Crystal record: BaMgAu5P2 (P4/mmm)

This crystal was derived from BaMgPd5P2 (P4/mmm; itself a constructed crystal) by replacing Pd by Au.

The geometry is from r2SCAN (VASP, 520 eV cutoff) under symmetry constraints. Values from PBEsol (VASP), SCAN (VASP) and OFR2 (VASP) follow a separate relaxation.

Computing times, on virtual CPUs of a shared AMD EPYC server
Method | k-points | One run
r2SCAN (VASP) | 8×8×3 | not given
r2SCAN (GPAW) | 8×8×3 | 2.2 min on 8 CPUs
PBEsol (VASP) | 8×8×3 | not given
SCAN (VASP) | 8×8×3 | not given
OFR2 (VASP) | 8×8×3 | not given
HSE06 (VASP) | 8×8×4 | not given
One run is the wall time to compute the 9-atom cell from scratch, at fixed geometry with those k-points, plus any analysis of its bands, orbitals and charges, which differs between methods. HSE06 (VASP) takes its exact exchange from every second k-point along each axis.

r2SCAN: This metal's shear constants change too much with the k-mesh or smearing to give. The formation energy's elemental references include orthorhombic P. OFR2 is an orbital-free form of r2SCAN, made for metals, which takes the density's Laplacian in place of the kinetic energy density. The density of states is a broadened average over interpolated bands, and can be 20% or more from the value at the Fermi level itself.

data_BaMgAu5P2
_symmetry_space_group_name_H-M 'P4/mmm'
_symmetry_Int_Tables_number 123
_cell_length_a 4.256
_cell_length_b 4.256
_cell_length_c 9.927
_cell_angle_alpha 90
_cell_angle_beta 90
_cell_angle_gamma 90
loop_
_atom_site_label
_atom_site_fract_x
_atom_site_fract_y
_atom_site_fract_z
Mg1 0 0 0.5
P1 0.5 0.5 0.1653
Au1 0.5 0.5 0.5
Au2 0 0.5 0.3023
Ba1 0 0 0

Property | r2SCAN | PBEsol | SCAN | OFR2
Formation energy (eV/atom) | −0.477 | −0.476 | −0.545 | −0.459
Volume per atom (Å³) | 19.98 | 19.21 | 19.54 | 19.42
Bulk modulus (GPa) | 79 | 78 | n/a | n/a
Density of states at E_F (states/eV per atom) | 0.23 | 0.25 | 0.24 | 0.25

It has no band gap in r2SCAN. It has none in HSE06 either. With 10×10×4 k-points in place of 8×8×3, r2SCAN gives a density of states at E_F of 0.29 states/eV per atom. The machine-learned potential SevenNet-0 has no result, as it relaxes the parent to another structure.